Relaxed structures from a DFT study of Mn on Mo's site at the 1/2⟨111⟩ 71° mixed dislocation in Mo (Im-3m)

They can include metastable forms and reference structures, such as a clean host or a free molecule. Learned potentials proposed many of the starting structures, and made any amorphous part.

The defect in the dipole's cell (MnMo608, net moment 2.2 μB), relaxed in PBEsol with the first 426 atoms held:
609
Lattice="37.2058 0 -0.4518 1.2365 31.0146 0.4354 0 0 8.1315" pbc="T T T"
Mo 36.503 13.11 -0.17
Mo 32.739 15.192 -0.154
Mo 25.064 1.937 -0.149
Mo 32.927 1.933 -0.083
Mo 28.993 4.07 -0.117
Mo 36.82 4.25 -0.085
Mo 21.181 4.267 -0.144
Mo 25.13 6.333 -0.12
Mo 32.86 6.316 -0.112
Mo 17.371 6.608 -0.111
Mo 28.992 8.49 -0.117
Mo 36.648 8.634 -0.127
Mo 21.357 8.67 -0.1
Mo 32.789 10.741 -0.128
Mo 25.204 10.775 -0.101
Mo 28.992 12.929 -0.115
Mo 21.506 13.174 -0.055
Mo 25.257 15.262 -0.067
Mo 13.905 9.036 0.001
Mo 17.725 11.089 -0.047
Mo 21.602 17.72 0.013
Mo 25.364 19.785 -0.009
Mo 10.41 11.468 0.111
Mo 25.914 24.302 0.098
Mo 22.092 26.64 0.133
Mo 6.924 9.01 0.228
Mo 2.95 15.581 0.2
Mo 26.207 28.594 0.22
Mo 22.271 30.952 0.219
Mo 3.434 6.584 0.337
Mo 3.089 11.046 0.273
Mo 30.236 26.26 0.323
Mo 30.23 30.675 0.32
Mo 3.693 2.279 0.429
Mo 7.634 4.643 0.438
Mo 34.261 28.602 0.422
Mo 38.205 30.953 0.424
Mo 34.562 24.32 0.545
Mo 11.747 2.535 0.604
Mo 19.779 2.158 0.719
Mo 15.888 4.507 0.737
Mo 11.963 6.821 0.708
Mo 35.222 15.301 0.719
Mo 35.098 19.82 0.652
Mo 31.366 21.813 0.748
Mo 27.685 1.873 0.775
Mo 35.569 2.031 0.842
Mo 31.592 4.093 0.797
Mo 23.794 4.17 0.767
Mo 27.705 6.286 0.785
Mo 35.445 6.386 0.794
Mo 19.969 6.503 0.786
Mo 31.546 8.502 0.784
Mo 23.896 8.584 0.795
Mo 16.336 8.886 0.841
Mo 27.727 10.72 0.792
Mo 35.31 10.815 0.764
Mo 20.198 10.967 0.831
Mo 31.505 12.939 0.774
Mo 23.987 13.062 0.827
Mo 27.742 15.172 0.808
Mo 31.481 17.376 0.753
Mo 27.792 19.628 0.838
Mo 20.321 15.509 0.894
Mo 24.059 17.587 0.887
Mo 24.305 22.133 0.948
Mo 9.275 9.206 1.041
Mo 12.848 11.391 0.952
Mo 1.182 26.657 0.961
Mo 5.542 11.198 1.137
Mo 1.664 17.777 1.082
Mo 28.678 24.198 1.081
Mo 24.753 26.512 1.052
Mo 20.862 28.861 1.069
Mo 24.936 30.825 1.146
Mo 6.079 6.699 1.244
Mo 1.978 8.735 1.219
Mo 1.771 13.242 1.159
Mo 28.894 28.484 1.185
Mo 2.253 4.361 1.279
Mo 32.871 30.719 1.268
Mo 2.436 0.066 1.365
Mo 6.379 2.417 1.367
Mo 33.007 26.376 1.351
Mo 36.948 28.74 1.36
Mo 10.405 4.759 1.465
Mo 37.551 19.973 1.516
Mo 37.207 24.435 1.452
Mo 18.37 0.067 1.57
Mo 22.428 2.039 1.639
Mo 14.434 2.425 1.569
Mo 37.691 15.438 1.589
Mo 33.953 17.482 1.607
Mo 33.717 22.009 1.561
Mo 30.302 1.872 1.702
Mo 26.396 4.1 1.68
Mo 34.199 4.157 1.712
Mo 18.549 4.379 1.656
Mo 30.28 6.28 1.691
Mo 22.553 6.41 1.687
Mo 14.726 6.717 1.691
Mo 26.442 8.519 1.693
Mo 34.1 8.553 1.686
Mo 18.83 8.77 1.719
Mo 30.258 10.707 1.687
Mo 22.694 10.862 1.719
Mo 26.483 12.975 1.71
Mo 34.012 13.005 1.66
Mo 30.241 15.144 1.683
Mo 30.231 19.551 1.678
Mo 15.277 11.234 1.798
Mo 19.039 13.299 1.776
Mo 22.786 15.382 1.77
Mo 26.517 17.452 1.752
Mo 22.916 19.93 1.836
Mo 26.736 21.983 1.788
Mo 11.562 9.219 1.891
Mo 23.269 24.411 1.9
Mo 7.973 11.368 1.982
Mo 4.231 13.387 2.03
Mo 27.464 26.366 2.005
Mo 23.527 28.731 1.992
Mo 0.83 6.478 2.149
Mo 4.482 8.855 2.097
Mo 0.609 10.919 2.105
Mo 27.591 30.718 2.084
Mo 1.02 2.149 2.216
Mo 4.919 4.491 2.198
Mo 8.834 6.815 2.218
Mo 31.571 28.487 2.169
Mo 35.532 30.827 2.206
Mo 9.07 2.532 2.331
Mo 31.807 24.203 2.282
Mo 35.722 26.528 2.302
Mo 36.159 22.164 2.403
Mo 17.114 2.289 2.507
Mo 13.177 4.653 2.495
Mo 36.503 13.11 2.54
Mo 36.41 17.632 2.47
Mo 32.668 19.651 2.517
Mo 25.064 1.937 2.562
Mo 32.927 1.933 2.628
Mo 28.993 4.07 2.593
Mo 36.82 4.25 2.625
Mo 21.181 4.267 2.567
Mo 25.13 6.333 2.59
Mo 32.86 6.316 2.599
Mo 17.371 6.608 2.6
Mo 28.992 8.49 2.594
Mo 36.648 8.634 2.584
Mo 21.357 8.67 2.61
Mo 32.789 10.741 2.583
Mo 25.204 10.775 2.61
Mo 28.992 12.929 2.596
Mo 32.739 15.192 2.556
Mo 25.257 15.262 2.644
Mo 28.991 17.365 2.607
Mo 29.079 21.8 2.609
Mo 13.905 9.036 2.712
Mo 17.725 11.089 2.663
Mo 21.506 13.174 2.656
Mo 21.602 17.72 2.723
Mo 25.364 19.785 2.702
Mo 2.414 28.87 2.735
Mo 10.41 11.467 2.822
Mo 25.915 24.302 2.808
Mo 22.092 26.64 2.843
Mo 6.924 9.01 2.939
Mo 2.95 15.581 2.911
Mo 26.207 28.594 2.931
Mo 22.271 30.952 2.93
Mo 3.434 6.584 3.047
Mo 3.089 11.046 2.983
Mo 30.236 26.26 3.034
Mo 30.23 30.675 3.031
Mo 3.693 2.279 3.139
Mo 7.634 4.643 3.148
Mo 34.261 28.602 3.132
Mo 38.205 30.953 3.135
Mo 11.747 2.535 3.315
Mo 34.562 24.32 3.256
Mo 19.779 2.158 3.43
Mo 15.888 4.507 3.448
Mo 11.963 6.821 3.419
Mo 35.222 15.301 3.429
Mo 35.098 19.82 3.363
Mo 27.685 1.873 3.485
Mo 31.592 4.093 3.508
Mo 23.794 4.17 3.477
Mo 27.705 6.286 3.495
Mo 35.445 6.386 3.505
Mo 19.969 6.503 3.497
Mo 31.546 8.502 3.495
Mo 23.896 8.584 3.505
Mo 27.727 10.72 3.502
Mo 35.31 10.815 3.475
Mo 20.198 10.967 3.542
Mo 31.505 12.939 3.485
Mo 23.987 13.062 3.537
Mo 27.742 15.172 3.518
Mo 31.481 17.376 3.464
Mo 27.792 19.628 3.548
Mo 31.366 21.813 3.458
Mo 35.569 2.031 3.553
Mo 16.336 8.886 3.552
Mo 20.321 15.509 3.605
Mo 24.059 17.587 3.598
Mo 12.848 11.391 3.662
Mo 24.305 22.133 3.658
Mo 1.182 26.657 3.671
Mo 9.274 9.205 3.752
Mo 5.542 11.198 3.848
Mo 1.664 17.777 3.792
Mo 28.677 24.197 3.791
Mo 24.753 26.512 3.762
Mo 20.862 28.861 3.78
Mo 1.978 8.735 3.929
Mo 1.771 13.242 3.869
Mo 28.894 28.484 3.895
Mo 24.936 30.825 3.857
Mo 2.253 4.361 3.99
Mo 6.079 6.699 3.954
Mo 32.871 30.719 3.978
Mo 2.436 0.066 4.075
Mo 6.379 2.417 4.078
Mo 33.007 26.376 4.062
Mo 36.948 28.74 4.071
Mo 10.405 4.759 4.176
Mo 37.551 19.973 4.227
Mo 37.207 24.435 4.163
Mo 18.37 0.067 4.28
Mo 22.428 2.039 4.349
Mo 14.434 2.425 4.279
Mo 37.691 15.438 4.299
Mo 33.953 17.482 4.318
Mo 33.717 22.009 4.271
Mo 30.302 1.872 4.413
Mo 26.396 4.1 4.39
Mo 34.199 4.157 4.423
Mo 18.549 4.379 4.367
Mo 30.28 6.28 4.402
Mo 22.553 6.41 4.398
Mo 14.726 6.717 4.402
Mo 26.442 8.519 4.404
Mo 34.1 8.553 4.396
Mo 18.83 8.77 4.429
Mo 30.258 10.707 4.397
Mo 22.694 10.862 4.429
Mo 26.483 12.975 4.42
Mo 34.012 13.005 4.37
Mo 30.241 15.144 4.393
Mo 30.231 19.551 4.388
Mo 15.277 11.234 4.509
Mo 19.039 13.299 4.487
Mo 22.786 15.382 4.48
Mo 26.517 17.452 4.462
Mo 22.916 19.93 4.547
Mo 26.736 21.983 4.498
Mo 11.562 9.219 4.602
Mo 23.269 24.411 4.61
Mo 7.973 11.368 4.693
Mo 4.231 13.387 4.741
Mo 27.464 26.366 4.715
Mo 23.527 28.731 4.703
Mo 4.482 8.855 4.808
Mo 0.609 10.919 4.816
Mo 27.591 30.718 4.794
Mo 1.02 2.149 4.926
Mo 4.919 4.491 4.909
Mo 0.83 6.478 4.86
Mo 8.834 6.815 4.928
Mo 31.571 28.487 4.879
Mo 35.532 30.827 4.917
Mo 9.07 2.532 5.041
Mo 31.806 24.204 4.992
Mo 35.722 26.528 5.012
Mo 36.159 22.164 5.113
Mo 17.114 2.289 5.218
Mo 13.177 4.653 5.205
Mo 36.41 17.632 5.18
Mo 32.668 19.651 5.228
Mo 25.064 1.937 5.272
Mo 32.927 1.933 5.338
Mo 28.993 4.07 5.304
Mo 36.82 4.25 5.336
Mo 21.181 4.267 5.277
Mo 25.13 6.333 5.301
Mo 32.86 6.316 5.309
Mo 17.371 6.608 5.31
Mo 28.992 8.49 5.304
Mo 36.648 8.634 5.294
Mo 21.357 8.67 5.321
Mo 32.788 10.741 5.293
Mo 25.204 10.775 5.32
Mo 28.992 12.929 5.307
Mo 36.503 13.11 5.251
Mo 32.739 15.192 5.267
Mo 28.991 17.365 5.318
Mo 29.079 21.8 5.319
Mo 13.905 9.036 5.422
Mo 17.725 11.089 5.374
Mo 21.506 13.174 5.366
Mo 25.257 15.262 5.354
Mo 21.602 17.721 5.434
Mo 25.364 19.785 5.412
Mo 2.414 28.87 5.445
Mo 10.41 11.467 5.532
Mo 25.914 24.302 5.519
Mo 6.924 9.01 5.649
Mo 2.95 15.581 5.621
Mo 22.092 26.64 5.554
Mo 26.207 28.594 5.641
Mo 22.271 30.952 5.64
Mo 3.089 11.046 5.694
Mo 30.235 26.26 5.744
Mo 30.23 30.675 5.741
Mo 3.693 2.279 5.85
Mo 3.434 6.584 5.758
Mo 34.261 28.602 5.843
Mo 38.205 30.953 5.845
Mo 7.634 4.642 5.859
Mo 11.747 2.535 6.025
Mo 34.561 24.32 5.966
Mo 19.779 2.158 6.14
Mo 11.963 6.821 6.129
Mo 35.222 15.301 6.14
Mo 35.098 19.82 6.073
Mo 27.685 1.873 6.196
Mo 31.592 4.093 6.218
Mo 23.794 4.17 6.188
Mo 15.888 4.507 6.158
Mo 27.705 6.286 6.206
Mo 35.445 6.386 6.215
Mo 19.969 6.503 6.207
Mo 31.546 8.502 6.205
Mo 23.896 8.584 6.216
Mo 27.727 10.72 6.213
Mo 35.31 10.815 6.185
Mo 31.505 12.939 6.195
Mo 23.987 13.062 6.248
Mo 27.742 15.172 6.229
Mo 31.481 17.376 6.174
Mo 31.366 21.813 6.169
Mo 35.569 2.031 6.263
Mo 16.336 8.886 6.262
Mo 20.198 10.967 6.252
Mo 20.321 15.509 6.315
Mo 24.059 17.587 6.308
Mo 27.792 19.628 6.259
Mo 12.848 11.39 6.373
Mo 24.305 22.133 6.369
Mo 1.182 26.657 6.382
Mo 9.274 9.206 6.463
Mo 1.664 17.777 6.503
Mo 28.677 24.197 6.502
Mo 24.753 26.512 6.473
Mo 20.862 28.861 6.49
Mo 1.978 8.735 6.64
Mo 5.542 11.198 6.558
Mo 1.771 13.242 6.58
Mo 28.894 28.484 6.606
Mo 24.936 30.826 6.567
Mo 2.253 4.361 6.7
Mo 6.079 6.699 6.665
Mo 32.871 30.719 6.689
Mo 2.436 0.066 6.786
Mo 6.379 2.417 6.789
Mo 33.007 26.376 6.772
Mo 36.948 28.74 6.781
Mo 10.405 4.758 6.887
Mo 37.551 19.973 6.937
Mo 37.207 24.435 6.873
Mo 18.37 0.067 6.991
Mo 14.434 2.425 6.99
Mo 37.691 15.438 7.009
Mo 33.953 17.482 7.028
Mo 33.717 22.009 6.981
Mo 30.302 1.872 7.124
Mo 22.428 2.039 7.06
Mo 26.396 4.1 7.101
Mo 34.199 4.157 7.134
Mo 18.549 4.379 7.078
Mo 30.28 6.28 7.113
Mo 22.553 6.41 7.109
Mo 14.726 6.717 7.113
Mo 26.442 8.519 7.115
Mo 34.1 8.553 7.107
Mo 18.83 8.77 7.14
Mo 30.258 10.707 7.108
Mo 22.694 10.862 7.14
Mo 26.483 12.975 7.131
Mo 34.012 13.005 7.081
Mo 30.241 15.144 7.104
Mo 30.231 19.551 7.098
Mo 15.277 11.234 7.22
Mo 19.039 13.299 7.198
Mo 22.786 15.382 7.191
Mo 26.517 17.452 7.172
Mo 26.736 21.983 7.208
Mo 11.562 9.219 7.313
Mo 22.916 19.93 7.257
Mo 23.269 24.411 7.32
Mo 7.973 11.368 7.404
Mo 27.464 26.366 7.425
Mo 23.527 28.731 7.413
Mo 4.482 8.855 7.519
Mo 0.609 10.919 7.527
Mo 4.231 13.387 7.452
Mo 27.591 30.718 7.504
Mo 1.02 2.149 7.637
Mo 4.919 4.491 7.62
Mo 0.83 6.478 7.571
Mo 8.834 6.815 7.639
Mo 31.571 28.487 7.589
Mo 35.532 30.827 7.627
Mo 31.807 24.204 7.702
Mo 35.722 26.528 7.722
Mo 9.07 2.532 7.752
Mo 36.159 22.164 7.823
Mo 17.114 2.289 7.929
Mo 13.177 4.653 7.916
Mo 36.41 17.632 7.89
Mo 32.668 19.651 7.938
Mo 28.991 17.365 8.028
Mo 29.078 21.8 8.029
Mo 2.414 28.87 8.156
Mo 14.124 13.568 0.037
Mo 17.854 15.638 0.018
Mo 10.4 15.878 0.106
Mo 21.809 22.249 0.071
Mo 6.689 13.538 0.183
Mo 7.771 0.298 0.522
Mo 15.705 0.193 0.642
Mo 16.581 13.433 0.901
Mo 5.074 28.986 0.947
Mo 9.161 13.645 1.036
Mo 12.898 15.851 0.98
Mo 16.651 17.96 0.962
Mo 9.14 18.086 1.015
Mo 20.441 20.052 0.958
Mo 5.336 20.206 1.024
Mo 12.909 20.307 1
Mo 1.458 22.284 1.021
Mo 16.739 22.435 0.994
Mo 9.105 22.517 1.006
Mo 20.67 24.515 1.003
Mo 5.201 24.631 0.994
Mo 12.93 24.723 1.005
Mo 16.843 26.846 1.021
Mo 9.053 26.92 0.992
Mo 12.955 29.14 1.013
Mo 5.42 15.719 1.071
Mo 10.411 0.342 1.469
Mo 19.134 17.846 1.843
Mo 11.65 13.656 1.893
Mo 7.904 15.829 1.943
Mo 15.383 15.759 1.855
Mo 11.65 18.099 1.903
Mo 15.43 20.248 1.89
Mo 7.861 20.282 1.916
Mo 19.281 22.349 1.889
Mo 3.997 22.384 1.915
Mn 11.649 22.528 1.905
Mo 7.789 24.698 1.9
Mo 15.503 24.681 1.909
Mo 3.823 26.768 1.873
Mo 19.458 26.751 1.932
Mo 11.648 26.938 1.905
Mo 7.717 29.083 1.872
Mo 15.575 29.079 1.936
Mo 4.14 17.909 1.959
Mo 5.11 0.191 2.294
Mo 13.049 0.299 2.415
Mo 14.123 13.569 2.748
Mo 17.855 15.638 2.729
Mo 10.401 15.879 2.817
Mo 6.633 18.017 2.839
Mo 14.155 18.049 2.789
Mo 2.828 20.101 2.845
Mo 17.943 20.159 2.78
Mo 10.389 20.321 2.809
Mo 21.81 22.249 2.781
Mo 6.548 22.465 2.813
Mo 14.19 22.5 2.803
Mo 2.607 24.54 2.801
Mo 18.083 24.608 2.812
Mo 10.367 24.729 2.805
Mo 6.446 26.859 2.787
Mo 14.241 26.912 2.818
Mo 10.341 29.141 2.797
Mo 6.689 13.537 2.893
Mo 18.211 28.978 2.859
Mo 7.77 0.299 3.232
Mo 15.704 0.192 3.353
Mo 16.581 13.434 3.612
Mo 9.16 13.644 3.747
Mo 12.898 15.85 3.691
Mo 16.652 17.959 3.672
Mo 9.137 18.082 3.726
Mo 20.442 20.052 3.669
Mo 5.335 20.206 3.734
Mo 12.9 20.324 3.692
Mo 1.459 22.284 3.732
Mo 16.743 22.435 3.706
Mo 9.125 22.516 3.698
Mo 20.67 24.515 3.713
Mo 5.201 24.631 3.704
Mo 12.92 24.705 3.697
Mo 16.844 26.846 3.731
Mo 9.051 26.923 3.703
Mo 5.074 28.986 3.657
Mo 12.955 29.141 3.723
Mo 5.42 15.719 3.781
Mo 10.411 0.341 4.179
Mo 11.65 13.656 4.603
Mo 15.383 15.76 4.565
Mo 19.134 17.846 4.554
Mo 11.649 18.096 4.612
Mo 15.432 20.247 4.599
Mo 7.858 20.28 4.626
Mo 19.28 22.349 4.6
Mo 3.997 22.384 4.625
Mo 11.648 22.528 4.607
Mo 7.787 24.699 4.61
Mo 15.506 24.682 4.618
Mo 3.824 26.768 4.584
Mo 19.458 26.751 4.642
Mo 11.648 26.942 4.615
Mo 7.717 29.083 4.583
Mo 15.575 29.079 4.647
Mo 7.904 15.829 4.654
Mo 4.14 17.909 4.67
Mo 5.11 0.19 5.004
Mo 13.049 0.3 5.125
Mo 17.855 15.638 5.439
Mo 14.123 13.568 5.458
Mo 10.4 15.878 5.527
Mo 14.153 18.054 5.497
Mo 17.944 20.159 5.491
Mo 10.387 20.317 5.521
Mo 21.809 22.249 5.491
Mo 6.554 22.465 5.52
Mo 14.192 22.499 5.515
Mo 2.607 24.541 5.512
Mo 18.085 24.608 5.522
Mo 10.365 24.732 5.517
Mo 6.445 26.859 5.497
Mo 14.238 26.908 5.526
Mo 10.341 29.142 5.507
Mo 6.689 13.538 5.604
Mo 6.632 18.017 5.55
Mo 2.828 20.1 5.556
Mo 18.212 28.979 5.569
Mo 7.771 0.299 5.943
Mo 15.704 0.192 6.063
Mo 16.581 13.434 6.322
Mo 12.898 15.85 6.401
Mo 16.652 17.959 6.382
Mo 9.142 18.09 6.439
Mo 20.442 20.052 6.379
Mo 5.335 20.206 6.445
Mo 12.91 20.304 6.42
Mo 1.459 22.284 6.443
Mo 16.733 22.435 6.419
Mo 9.102 22.516 6.426
Mo 20.67 24.515 6.424
Mo 5.2 24.631 6.415
Mo 12.932 24.726 6.426
Mo 16.844 26.847 6.442
Mo 9.056 26.916 6.416
Mo 5.073 28.986 6.368
Mo 12.955 29.141 6.434
Mo 9.161 13.644 6.457
Mo 5.42 15.719 6.492
Mo 10.411 0.341 6.89
Mo 11.65 13.656 7.313
Mo 15.383 15.759 7.275
Mo 19.134 17.846 7.264
Mo 11.65 18.097 7.325
Mo 15.432 20.246 7.312
Mo 7.858 20.281 7.338
Mo 19.281 22.349 7.31
Mo 3.997 22.384 7.335
Mo 11.649 22.528 7.335
Mo 7.786 24.699 7.322
Mo 15.506 24.682 7.33
Mo 3.823 26.768 7.295
Mo 11.648 26.942 7.327
Mo 7.717 29.083 7.293
Mo 7.904 15.829 7.364
Mo 4.14 17.91 7.38
Mo 19.458 26.751 7.353
Mo 15.575 29.078 7.357
Mo 5.11 0.191 7.715
Mo 13.05 0.3 7.836
Mo 14.158 18.045 8.209
Mo 17.944 20.159 8.202
Mo 10.398 20.338 8.249
Mo 6.544 22.466 8.233
Mo 14.169 22.5 8.244
Mo 2.606 24.54 8.223
Mo 18.084 24.608 8.233
Mo 10.376 24.712 8.245
Mo 6.446 26.859 8.208
Mo 14.243 26.916 8.238
Mo 10.34 29.142 8.218
Mo 6.632 18.017 8.261
Mo 2.827 20.101 8.267
Mo 18.212 28.979 8.28

The defect in the perfect supercell (MnMo215, net moment 2.2 μB), relaxed in PBEsol with the first 36 atoms held:
216
Lattice="20.444 0 -0.9035 11.4997 19.9182 0 0 0 8.1315" pbc="T T T"
Mo 7.667 8.853 0
Mo 11.5 11.066 0
Mo 23 13.279 0
Mo 19.166 15.492 0
Mo 10.222 8.853 0.904
Mo 6.389 11.066 0.904
Mo 17.889 13.279 0.904
Mo 21.722 15.492 0.904
Mo 8.944 6.639 1.807
Mo 8.944 11.066 1.807
Mo 20.444 13.279 1.807
Mo 20.444 17.705 1.807
Mo 7.667 8.853 2.711
Mo 11.5 11.066 2.711
Mo 23 13.279 2.711
Mo 19.166 15.492 2.711
Mo 10.222 8.853 3.614
Mo 6.389 11.066 3.614
Mo 17.889 13.279 3.614
Mo 21.722 15.492 3.614
Mo 8.944 6.639 4.518
Mo 8.944 11.066 4.518
Mo 20.444 13.279 4.518
Mo 20.444 17.705 4.518
Mo 7.667 8.853 5.421
Mo 11.5 11.066 5.421
Mo 23 13.279 5.421
Mo 19.166 15.492 5.421
Mo 10.222 8.853 6.325
Mo 6.389 11.066 6.325
Mo 17.889 13.279 6.325
Mo 21.722 15.492 6.325
Mo 8.944 6.639 7.228
Mo 8.944 11.066 7.228
Mo 20.444 13.279 7.228
Mo 20.444 17.705 7.228
Mo 20.439 0.008 -0.902
Mo 7.665 0.001 0.001
Mo 15.341 0.005 0
Mo 3.827 2.213 0
Mo 11.503 2.213 0
Mn 19.167 2.212 0
Mo 7.665 4.426 0.001
Mo 15.341 4.422 0.001
Mo 22.992 4.422 0
Mo 3.83 6.636 0
Mo 11.501 6.638 0
Mo 19.167 6.63 0
Mo 15.334 8.85 0.001
Mo 22.999 8.851 -0.001
Mo 19.167 11.063 0
Mo 7.667 13.281 0.001
Mo 15.333 13.278 0
Mo 11.499 15.497 0
Mo 26.834 15.494 0.001
Mo 15.329 17.708 0
Mo 23.001 17.707 0
Mo 30.666 17.715 0
Mo 2.547 0.004 0.903
Mo 10.223 0.001 0.903
Mo 17.894 0.01 0.9
Mo 6.386 2.213 0.904
Mo 14.062 2.213 0.903
Mo 21.71 2.213 0.901
Mo 10.224 4.426 0.903
Mo 17.893 4.418 0.902
Mo 6.387 6.638 0.904
Mo 14.059 6.636 0.904
Mo 21.718 6.633 0.903
Mo 17.89 8.848 0.904
Mo 14.056 11.066 0.904
Mo 21.722 11.064 0.903
Mo 10.222 13.281 0.903
Mo 25.556 13.28 0.904
Mo 14.054 15.494 0.903
Mo 29.389 15.497 0.904
Mo 17.887 17.706 0.904
Mo 25.559 17.708 0.904
Mo 5.106 0.002 1.807
Mo 12.781 0.001 1.807
Mo 20.429 0.026 1.79
Mo 8.945 2.213 1.807
Mo 16.64 2.213 1.792
Mo 5.107 4.425 1.807
Mo 12.781 4.425 1.807
Mo 20.429 4.4 1.791
Mo 16.612 6.637 1.808
Mo 20.444 8.848 1.806
Mo 5.11 8.851 1.807
Mo 12.779 8.852 1.808
Mo 16.611 11.064 1.808
Mo 24.277 11.066 1.807
Mo 12.777 13.28 1.807
Mo 16.61 15.493 1.807
Mo 24.278 15.493 1.808
Mo 12.774 17.71 1.806
Mo 28.111 17.707 1.809
Mo 7.666 0.001 2.711
Mo 15.339 0.003 2.71
Mo 3.83 2.213 2.712
Mo 11.503 2.213 2.71
Mo 19.165 2.212 2.701
Mo 7.666 4.425 2.711
Mo 15.339 4.423 2.71
Mo 22.994 4.423 2.709
Mo 3.83 6.637 2.71
Mo 11.502 6.638 2.711
Mo 19.166 6.633 2.709
Mo 15.335 8.85 2.712
Mo 22.998 8.85 2.71
Mo 19.166 11.063 2.711
Mo 7.667 13.28 2.711
Mo 15.333 13.28 2.71
Mo 11.499 15.496 2.71
Mo 26.835 15.495 2.712
Mo 15.33 17.708 2.71
Mo 23.002 17.706 2.711
Mo 30.666 17.712 2.709
Mo 2.55 0.003 3.612
Mo 10.223 0 3.614
Mo 17.893 0.006 3.614
Mo 6.387 2.213 3.615
Mo 14.066 2.213 3.611
Mo 21.715 2.213 3.613
Mo 10.223 4.426 3.614
Mo 17.892 4.42 3.613
Mo 6.387 6.638 3.614
Mo 14.059 6.637 3.615
Mo 21.716 6.629 3.61
Mo 17.889 8.849 3.615
Mo 14.056 11.065 3.615
Mo 21.721 11.064 3.613
Mo 10.222 13.281 3.614
Mo 25.556 13.28 3.615
Mo 14.054 15.494 3.613
Mo 17.887 17.706 3.614
Mo 25.558 17.708 3.615
Mo 5.107 0.002 4.517
Mo 12.781 0.002 4.518
Mo 20.44 0.006 4.518
Mo 8.944 2.213 4.518
Mo 16.618 2.213 4.519
Mo 5.108 4.425 4.517
Mo 12.781 4.425 4.518
Mo 20.44 4.42 4.518
Mo 16.617 6.629 4.521
Mo 20.444 8.849 4.517
Mo 5.11 8.851 4.517
Mo 12.778 8.851 4.519
Mo 16.611 11.065 4.518
Mo 24.277 11.065 4.517
Mo 12.777 13.28 4.517
Mo 8.945 15.496 4.518
Mo 16.61 15.493 4.517
Mo 24.278 15.493 4.519
Mo 12.771 17.716 4.514
Mo 28.116 17.715 4.522
Mo 7.666 0 5.422
Mo 15.339 0.003 5.423
Mo 3.823 2.213 5.424
Mo 11.502 2.213 5.421
Mo 19.168 2.215 5.43
Mo 7.665 4.426 5.421
Mo 15.339 4.423 5.423
Mo 22.994 4.423 5.422
Mo 3.83 6.637 5.421
Mo 11.501 6.638 5.421
Mo 19.167 6.633 5.423
Mo 22.998 8.849 5.42
Mo 15.335 8.85 5.422
Mo 19.167 11.063 5.421
Mo 7.667 13.28 5.422
Mo 15.333 13.279 5.42
Mo 11.499 15.496 5.42
Mo 26.834 15.495 5.422
Mo 15.33 17.707 5.42
Mo 23.001 17.706 5.421
Mo 30.666 17.711 5.422
Mo 2.55 0.003 6.325
Mo 10.222 0.001 6.324
Mo 17.904 0.026 6.34
Mo 6.386 2.213 6.325
Mo 14.058 2.213 6.323
Mo 21.693 2.213 6.34
Mo 10.223 4.426 6.324
Mo 17.904 4.4 6.341
Mo 6.387 6.639 6.325
Mo 14.058 6.637 6.325
Mo 21.721 6.637 6.323
Mo 17.889 8.848 6.325
Mo 14.056 11.065 6.325
Mo 21.722 11.064 6.324
Mo 10.222 13.281 6.325
Mo 25.556 13.279 6.325
Mo 14.054 15.495 6.323
Mo 17.886 17.706 6.325
Mo 25.558 17.708 6.326
Mo 5.108 0.001 7.228
Mo 12.782 0.002 7.228
Mo 8.943 2.213 7.228
Mo 16.622 2.213 7.23
Mo 5.108 4.425 7.228
Mo 12.782 4.424 7.228
Mo 20.439 4.416 7.231
Mo 16.614 6.634 7.229
Mo 20.444 8.848 7.228
Mo 5.11 8.852 7.228
Mo 12.779 8.851 7.229
Mo 16.612 11.064 7.228
Mo 24.277 11.065 7.228
Mo 12.778 13.281 7.228
Mo 8.945 15.496 7.229
Mo 16.61 15.492 7.228
Mo 24.278 15.493 7.229
Mo 12.777 17.707 7.227
Mo 28.114 17.711 7.229
